Relaxed surfaces of Sr5O4 (C2/m)

Miller indices refer to the conventional cell with roughly a = 10.4 Å, b = 10.4 Å, c = 13.3 Å, beta = 101.2°. A slab's termination, or an adsorbate's site, needn't be the most stable one. Unless it was free, the lattice is the bulk crystal's, which may come from another functional.

A (001) slab with Sr2O2 beyond the crystal's formula (58 O and 72 Sr atoms), relaxed in r2SCAN+rVV10:
130
Lattice="7.3671 0 0 -0.0544 14.7342 0 0 0 36.4481" pbc="T T F"
Sr 1.824 8.983 7.704
Sr 5.487 8.981 7.696
Sr 1.798 13.122 7.683
Sr 5.461 13.119 7.704
Sr 1.764 1.84 7.785
Sr 5.591 1.837 7.774
Sr 1.75 5.53 7.767
Sr 5.576 5.527 7.785
O 3.679 0.046 7.927
O 0 0.054 7.909
O -0.023 7.31 7.908
O 3.656 7.317 7.927
O -0.012 3.685 7.952
O 5.511 1.858 10.331
O 1.827 5.511 10.345
O 1.807 9.187 10.316
O 5.497 9.187 10.29
Sr 3.635 11.059 10.34
O 1.789 12.916 10.31
O 5.478 12.916 10.316
Sr 3.676 0.02 10.376
O 1.839 1.857 10.354
Sr -0.009 3.689 10.392
Sr 3.663 3.69 10.445
O 5.5 5.511 10.353
Sr 3.652 7.337 10.375
Sr -0.019 7.357 10.382
Sr -0.035 11.058 10.352
Sr -0.05 14.733 10.382
Sr 5.488 9.205 12.82
Sr 5.527 1.835 12.859
O 3.662 3.692 12.926
Sr 1.815 5.531 12.923
O -0.019 7.359 12.926
Sr 1.809 9.207 12.933
O -0.032 11.059 12.899
O 3.634 11.058 12.871
Sr 1.796 12.895 12.888
Sr 5.476 12.892 12.933
O -0.047 14.726 12.927
Sr 1.831 1.838 12.968
O -0.004 3.692 12.982
Sr 5.51 5.529 12.968
O 3.648 7.357 12.965
O 3.621 14.726 12.965
Sr 3.618 3.737 15.437
Sr 0.025 7.324 15.43
Sr 3.591 11.101 15.405
Sr -0.004 14.675 15.428
O 1.836 1.839 15.544
O 1.822 5.53 15.54
O 5.503 5.53 15.545
O 1.806 9.217 15.524
O 1.793 12.884 15.523
O 5.479 12.885 15.524
Sr -0.002 3.697 15.596
Sr 3.644 7.362 15.586
Sr -0.029 11.061 15.578
Sr 3.617 14.716 15.583
Sr 1.822 5.53 18.103
Sr 1.796 12.887 18.096
Sr 1.835 1.837 18.222
O -0.014 3.684 18.224
Sr 5.505 5.53 18.226
O 3.655 7.375 18.226
Sr 1.81 9.215 18.226
O -0.041 11.051 18.224
Sr 5.475 12.886 18.223
O 3.63 14.726 18.223
Sr 5.518 1.837 18.345
Sr 5.489 9.214 18.352
Sr 3.696 0.005 20.862
O 1.837 1.837 20.903
O 5.518 1.837 20.908
Sr 7.342 3.67 20.852
O 5.504 5.528 20.904
Sr 3.668 7.385 20.865
O 1.806 9.216 20.924
O 5.493 9.217 20.925
Sr 7.315 11.04 20.87
O 5.479 12.884 20.924
Sr 7.315 0.043 21.018
Sr 3.722 3.63 21.011
Sr 7.289 7.427 21.02
Sr 3.694 11 21.043
O 3.692 0.01 23.484
O 7.359 0.009 23.522
Sr 1.83 1.838 23.48
Sr 5.524 1.837 23.525
O 3.678 3.675 23.522
O 7.344 3.675 23.466
Sr 5.509 5.529 23.48
O 3.664 7.376 23.483
O 7.332 7.376 23.522
Sr 1.81 9.209 23.516
O 7.317 11.042 23.55
Sr 5.477 12.895 23.516
Sr 1.813 5.532 23.589
Sr 5.49 9.207 23.56
O 3.652 11.043 23.577
Sr 1.797 12.897 23.628
Sr 3.677 3.677 26.003
Sr 3.688 0.03 26.073
Sr 7.359 0.01 26.066
O 1.84 1.856 26.095
O 5.513 1.856 26.103
Sr 7.349 3.678 26.056
O 1.829 5.509 26.117
O 5.501 5.51 26.094
Sr 3.664 7.347 26.072
Sr 7.335 7.369 26.066
O 1.807 9.186 26.132
O 5.497 9.185 26.138
Sr 3.651 11.042 26.108
Sr 7.32 11.044 26.096
O 5.478 12.915 26.132
O 1.788 12.914 26.158
O 3.684 0.05 28.521
O 7.363 0.057 28.54
O 7.352 3.682 28.496
O -0.027 7.313 28.539
O 3.661 7.321 28.521
Sr 1.764 1.84 28.663
Sr 5.59 1.837 28.681
Sr 1.749 5.53 28.674
Sr 5.576 5.527 28.663
Sr 1.825 8.982 28.744
Sr 5.461 13.118 28.744
Sr 5.488 8.98 28.765
Sr 1.798 13.12 28.752

A (001) slab with SrO2 beyond the crystal's formula (30 O and 36 Sr atoms), relaxed in r2SCAN+rVV10:
66
Lattice="7.3671 0 0 0.0272 7.3671 0 0 0 36.4481" pbc="T T F"
Sr 1.784 1.777 7.742
Sr 5.613 5.593 7.748
Sr 5.596 1.78 7.758
Sr 1.801 5.589 7.758
O 0.002 0.002 7.894
O 3.683 0.004 7.921
O 0.017 3.683 7.921
Sr 3.679 0.005 10.341
O 1.852 1.845 10.325
O 5.529 1.846 10.332
Sr 0.019 3.679 10.341
O 1.867 5.522 10.332
O 5.542 5.521 10.308
Sr 0.007 0.007 10.372
Sr 3.69 3.677 10.405
Sr 5.552 5.531 12.832
O 0.008 0.008 12.918
Sr 1.845 1.838 12.898
Sr 5.536 1.84 12.943
O 3.689 3.676 12.899
Sr 1.86 5.529 12.943
O 3.676 0.01 12.962
O 0.023 3.676 12.962
Sr 0.052 0.052 15.423
Sr 3.645 3.631 15.418
O 1.849 1.842 15.533
O 5.531 1.842 15.532
O 1.863 5.524 15.532
Sr 3.672 0.012 15.58
Sr 0.026 3.672 15.58
Sr 1.849 1.842 18.1
O 3.684 0 18.224
Sr 5.531 1.843 18.224
O 0.014 3.684 18.224
Sr 1.863 5.525 18.224
Sr 5.545 5.525 18.348
O 5.532 1.843 20.916
Sr 7.369 3.695 20.868
O 1.863 5.525 20.916
O 5.545 5.525 20.916
Sr 3.723 7.355 20.868
Sr 3.75 3.736 21.03
Sr 7.342 7.315 21.025
Sr 5.534 1.838 23.505
O 3.705 3.691 23.549
O 7.371 3.691 23.486
Sr 1.859 5.527 23.505
Sr 5.549 5.529 23.55
O 3.719 7.358 23.486
O 7.386 7.359 23.531
Sr 1.843 1.836 23.616
Sr 3.704 3.69 26.043
O 1.853 1.846 26.14
O 5.528 1.845 26.116
Sr 7.376 3.688 26.107
O 1.866 5.521 26.116
O 5.542 5.522 26.123
Sr 3.715 7.362 26.107
Sr 7.387 7.36 26.076
O 7.377 3.684 28.527
O 3.712 7.363 28.527
O 7.392 7.365 28.554
Sr 1.781 1.774 28.701
Sr 5.594 1.778 28.69
Sr 1.798 5.587 28.69
Sr 5.611 5.59 28.706

A (001) slab with Sr3O2 beyond the crystal's formula (62 O and 78 Sr atoms), relaxed in r2SCAN+rVV10:
140
Lattice="7.3671 0 0 -0.0544 14.7342 0 0 0 41.7229" pbc="T T F"
Sr 5.7 1.673 6.851
Sr 1.747 2.518 7.766
Sr 5.719 5.313 7.754
O 6.901 3.294 7.959
Sr 3.782 0.003 10.307
Sr 7.244 0.004 10.317
O 1.842 1.918 10.28
O 5.523 5.524 10.298
Sr 7.237 3.566 10.407
Sr 3.69 7.507 10.352
Sr 7.319 7.541 10.359
Sr 3.712 10.997 10.378
Sr 7.25 11.011 10.375
Sr 3.798 3.579 10.459
O 1.817 9.231 10.579
O 5.488 9.237 10.6
O 5.48 12.862 10.586
O 5.498 1.759 10.667
Sr 1.825 1.816 12.925
Sr 5.519 5.553 12.932
O 0.022 0.006 12.992
O 3.653 0.007 13.01
O 3.669 3.695 12.953
O 7.35 3.686 13.015
Sr 1.807 5.539 13.035
O 3.665 7.347 12.964
O 7.333 7.36 12.973
Sr 1.805 9.225 12.994
Sr 5.495 9.219 13.029
O -0.041 11.055 13.007
O 3.639 11.056 12.986
Sr 1.787 12.901 13.048
Sr 5.478 12.896 12.997
Sr 5.526 1.792 13.057
Sr 0.004 0.004 15.545
Sr 3.674 3.678 15.456
O 1.815 5.538 15.543
Sr 7.334 7.37 15.531
Sr 3.647 11.05 15.49
Sr 3.677 0.004 15.589
O 1.828 1.837 15.563
O 5.525 1.828 15.599
Sr 7.351 3.679 15.567
O 5.513 5.538 15.559
Sr 3.663 7.365 15.573
O 1.802 9.197 15.614
O 5.498 9.2 15.584
Sr 7.324 11.051 15.591
O 1.785 12.898 15.569
O 5.487 12.903 15.622
Sr 1.77 5.576 18.049
Sr 5.569 1.794 18.071
Sr 5.543 9.155 18.068
Sr 1.741 12.944 18.069
O 0.006 0.005 18.186
O 3.675 0.004 18.192
Sr 1.821 1.834 18.217
O -0.013 3.689 18.183
Sr 5.518 5.537 18.211
O 3.658 7.36 18.177
O 7.338 7.36 18.178
Sr 1.795 9.19 18.216
O -0.04 11.05 18.192
Sr 5.491 12.91 18.222
Sr 0 0.002 20.741
Sr -0.025 7.363 20.737
Sr 3.681 0.002 20.863
O 1.834 1.848 20.856
Sr -0.013 3.688 20.861
O 5.505 5.525 20.861
Sr 3.656 7.362 20.862
O 1.809 9.203 20.867
Sr -0.039 11.049 20.86
O 5.478 12.892 20.861
Sr 3.668 3.688 20.986
Sr 3.642 11.049 20.982
O 3.683 0.001 23.531
Sr 1.848 1.86 23.507
O 3.672 3.691 23.545
O 7.351 3.69 23.546
Sr 5.492 5.514 23.512
O 3.656 7.361 23.54
Sr 1.822 9.216 23.506
O -0.032 11.046 23.531
O 3.637 11.045 23.537
Sr 5.465 12.875 23.501
Sr 5.467 1.896 23.655
Sr 1.873 5.475 23.674
Sr 5.441 9.257 23.652
Sr 1.847 12.841 23.654
Sr 3.686 0 26.131
O 1.841 1.854 26.108
O 5.512 1.851 26.139
O 5.485 9.223 26.124
Sr -0.034 11.047 26.134
O 5.468 12.882 26.101
Sr 7.363 0.001 26.233
Sr 3.676 3.681 26.192
Sr 7.347 3.686 26.15
O 1.828 5.513 26.18
O 5.497 5.513 26.164
Sr 3.659 7.371 26.156
O 1.814 9.213 26.16
Sr 3.638 11.047 26.178
O 1.804 12.887 26.154
Sr 7.336 7.373 26.267
Sr 1.838 1.825 28.729
Sr 5.515 1.832 28.694
O 3.677 3.69 28.75
Sr 1.836 5.511 28.687
O 3.66 7.364 28.708
Sr 5.484 9.259 28.666
O -0.011 11.044 28.712
O 3.621 11.044 28.731
Sr 1.801 12.884 28.675
Sr 5.478 12.888 28.726
O -0.051 14.729 28.736
O 3.629 14.73 28.716
O 7.345 3.703 28.759
Sr 5.49 5.498 28.791
O -0.027 7.355 28.77
Sr 1.817 9.234 28.798
O 1.826 1.82 31.144
O 5.522 1.814 31.123
O 5.512 9.292 31.056
O 5.476 12.923 31.137
Sr 3.76 0.04 31.348
Sr 7.298 0.053 31.345
Sr 3.773 7.485 31.316
Sr 7.212 7.472 31.264
Sr 3.691 3.51 31.364
Sr 7.32 3.544 31.371
O 5.487 5.526 31.425
O 1.801 9.132 31.443
Sr 3.766 11.047 31.406
Sr 7.228 11.048 31.416
O 4.108 7.757 33.764
Sr 5.291 5.738 33.969
Sr 1.896 8.533 33.957
Sr 5.31 9.377 34.872

A (001) slab with Sr beyond the crystal's formula (28 O and 36 Sr atoms), relaxed in r2SCAN+rVV10:
64
Lattice="7.3671 0 0 0.0272 7.3671 0 0 0 36.4481" pbc="T T F"
Sr 1.699 1.837 7.705
Sr 5.68 1.846 7.728
Sr 1.714 5.52 7.726
Sr 5.696 5.529 7.717
O 0.002 0.002 7.917
O 0.016 3.681 7.926
O 1.838 1.84 10.326
O 5.541 1.843 10.334
O 1.853 5.523 10.334
O 5.553 5.526 10.308
Sr 0.006 0.006 10.381
Sr 3.677 0.006 10.392
Sr 0.02 3.677 10.393
Sr 3.69 3.676 10.377
Sr 5.553 5.525 12.841
O 0.009 0.007 12.932
O 3.676 0.009 12.927
Sr 1.844 1.841 12.908
O 3.69 3.675 12.897
Sr 5.536 1.841 12.952
O 0.023 3.675 12.967
Sr 1.86 5.525 12.952
Sr 0.051 0.05 15.431
Sr 3.646 3.632 15.421
O 1.851 1.841 15.531
O 5.528 1.841 15.535
O 1.864 5.525 15.536
Sr 3.672 0.012 15.59
Sr 0.025 3.672 15.587
Sr 1.849 1.843 18.098
O 3.684 0 18.224
Sr 5.531 1.844 18.224
O 0.014 3.684 18.224
Sr 1.864 5.523 18.224
Sr 5.546 5.524 18.35
O 5.53 1.842 20.912
Sr 7.369 3.696 20.861
O 1.867 5.526 20.913
O 5.544 5.526 20.917
Sr 3.723 7.355 20.858
Sr 3.748 3.735 21.027
Sr 7.343 7.317 21.017
Sr 5.534 1.842 23.496
O 7.371 3.692 23.481
Sr 1.858 5.526 23.496
Sr 5.55 5.526 23.54
O 3.719 7.358 23.521
O 7.385 7.36 23.516
Sr 1.842 1.842 23.607
O 3.704 3.693 23.551
O 1.841 1.841 26.14
O 5.542 1.844 26.115
Sr 3.705 3.691 26.071
Sr 7.375 3.69 26.055
O 1.853 5.525 26.114
O 5.556 5.527 26.122
Sr 3.718 7.361 26.056
Sr 7.388 7.361 26.067
O 7.378 3.686 28.522
O 7.392 7.366 28.531
Sr 1.699 1.838 28.731
Sr 5.68 1.847 28.722
Sr 1.714 5.521 28.72
Sr 5.695 5.53 28.744

A (001) slab with Sr2 beyond the crystal's formula (56 O and 72 Sr atoms), relaxed in r2SCAN+rVV10:
128
Lattice="7.3671 0 0 -0.0544 14.7342 0 0 0 36.4481" pbc="T T F"
Sr 1.84 8.866 7.248
Sr 5.454 13.152 7.568
Sr 1.767 1.81 7.748
Sr 1.753 5.486 7.74
Sr 5.577 5.512 7.668
Sr 5.502 8.986 7.715
Sr 1.79 13.075 7.673
Sr 5.592 1.84 7.76
O -0.015 7.268 7.828
O 3.67 7.278 7.843
O 3.67 0.03 7.904
O 7.363 0.042 7.886
O -0.012 3.658 7.921
O 1.838 1.855 10.335
O 5.512 1.858 10.31
O 1.829 5.491 10.313
O 5.504 5.504 10.311
Sr 3.687 7.281 10.307
Sr 7.318 7.301 10.324
O 5.501 9.179 10.266
Sr 3.682 11.124 10.316
Sr 7.279 11.122 10.332
O 1.786 12.931 10.29
O 5.475 12.937 10.336
Sr 0 0.004 10.359
Sr 3.677 0.022 10.352
Sr -0.011 3.676 10.363
Sr 3.664 3.674 10.42
Sr 5.527 1.833 12.846
Sr 5.485 9.199 12.788
O 0.01 -0.001 12.919
O 3.665 3.688 12.908
Sr 1.817 5.536 12.897
O -0.021 7.343 12.913
O 3.642 11.072 12.879
O 7.324 11.074 12.908
Sr 1.795 12.889 12.876
Sr 5.475 12.906 12.945
O 3.671 0 12.96
Sr 1.83 1.836 12.951
O -0.007 3.688 12.965
Sr 5.51 5.523 12.957
O 3.652 7.339 12.955
Sr 1.808 9.203 13.033
Sr 3.614 3.735 15.421
Sr 0.011 7.306 15.429
Sr 3.606 11.115 15.414
Sr 0.001 14.679 15.422
O 1.835 1.844 15.539
O 1.821 5.53 15.534
O 5.504 5.525 15.538
O 1.807 9.214 15.549
O 1.794 12.884 15.52
O 5.478 12.892 15.535
Sr -0.001 3.693 15.584
Sr 3.653 7.348 15.591
Sr -0.039 11.07 15.586
Sr 3.615 14.724 15.58
Sr 1.82 5.527 18.101
Sr 1.797 12.89 18.093
O 3.681 0 18.223
Sr 1.836 1.846 18.218
O -0.014 3.684 18.224
Sr 5.504 5.522 18.23
O 3.659 7.367 18.225
Sr 1.809 9.208 18.216
O -0.041 11.051 18.224
Sr 5.476 12.893 18.232
Sr 5.52 1.841 18.347
Sr 5.489 9.211 18.355
Sr 3.687 0.019 20.858
O 1.836 1.842 20.911
O 5.519 1.837 20.914
Sr 7.341 3.674 20.864
O 5.505 5.524 20.909
Sr 3.67 7.377 20.868
O 1.808 9.209 20.914
O 5.491 9.217 20.928
Sr 7.324 11.031 20.862
O 5.479 12.887 20.899
Sr 7.329 0.061 21.019
Sr 3.726 3.632 21.027
Sr 7.285 7.422 21.026
Sr 3.68 10.986 21.034
Sr 5.477 12.898 23.415
O 3.688 0.028 23.493
O 7.361 0.024 23.535
Sr 1.83 1.844 23.492
O 3.675 3.679 23.54
O 7.347 3.679 23.483
Sr 5.51 5.531 23.498
O 3.669 7.367 23.489
O 7.33 7.368 23.529
Sr 1.811 9.195 23.503
O -0.039 11.028 23.54
Sr 5.523 1.831 23.551
Sr 1.813 5.534 23.603
Sr 5.491 9.212 23.572
O 3.643 11.029 23.569
Sr 1.8 12.902 23.66
Sr 3.676 3.693 26.028
Sr 0.022 0.066 26.124
Sr 3.653 0.086 26.141
O 1.836 1.863 26.137
O 5.511 1.876 26.135
Sr 7.351 3.691 26.085
O 1.828 5.509 26.138
O 5.501 5.512 26.113
Sr 3.663 7.345 26.097
Sr -0.027 7.363 26.089
O 1.811 9.164 26.112
Sr 0.007 10.979 26.116
Sr 3.603 10.977 26.132
O 5.499 9.17 26.158
O 1.784 12.923 26.182
O 7.352 3.709 28.527
O 3.67 7.337 28.544
O 3.67 0.089 28.605
O 7.355 0.099 28.62
O -0.023 7.325 28.562
Sr 5.587 1.881 28.708
Sr 1.748 5.527 28.688
Sr 5.573 5.557 28.7
Sr 1.784 13.115 28.734
Sr 1.763 1.855 28.78
Sr 5.496 9.026 28.775
Sr 1.832 8.949 28.88
Sr 5.446 13.235 29.2

A (001) slab with Sr4O2 beyond the crystal's formula (18 O and 24 Sr atoms), relaxed in r2SCAN+rVV10:
42
Lattice="7.3671 0 0 0.0272 7.3671 0 0 0 28.8063" pbc="T T F"
Sr 2.355 1.295 6.938
Sr 5.465 5.614 7.118
Sr 5.916 2.051 7.935
Sr 1.761 5.226 7.941
O 3.658 6.991 7.885
O 6.995 4.104 8.12
Sr 3.764 7.296 10.332
O 5.567 1.841 10.438
Sr 7.309 3.781 10.531
O 1.864 5.483 10.48
Sr 3.81 3.754 10.569
Sr 7.317 7.258 10.559
O 5.504 5.561 10.762
O 0.012 0.001 13.06
Sr 5.528 1.821 13.088
O 3.697 3.667 13.092
Sr 1.88 5.534 13.079
O 3.664 0.018 13.159
Sr 1.848 1.834 13.193
O 7.379 3.685 13.155
Sr 5.53 5.549 13.179
Sr 3.698 3.691 15.613
O 1.882 5.508 15.647
Sr 0.043 7.344 15.627
O 5.534 1.84 15.651
O 1.848 1.858 15.714
Sr 0.018 3.704 15.718
O 5.533 5.525 15.746
Sr 3.693 7.359 15.728
O 0.069 7.331 18.044
Sr 1.736 1.771 18.238
Sr 5.623 5.635 18.248
O 3.681 0.043 18.326
Sr 5.604 1.745 18.276
O 7.346 3.685 18.368
Sr 1.809 5.596 18.475
O 5.918 1.421 20.686
Sr 3.785 0.299 20.865
Sr 6.997 3.474 20.871
O 1.915 5.901 20.921
Sr 0.108 7.278 21.688
Sr 3.19 4.23 21.868
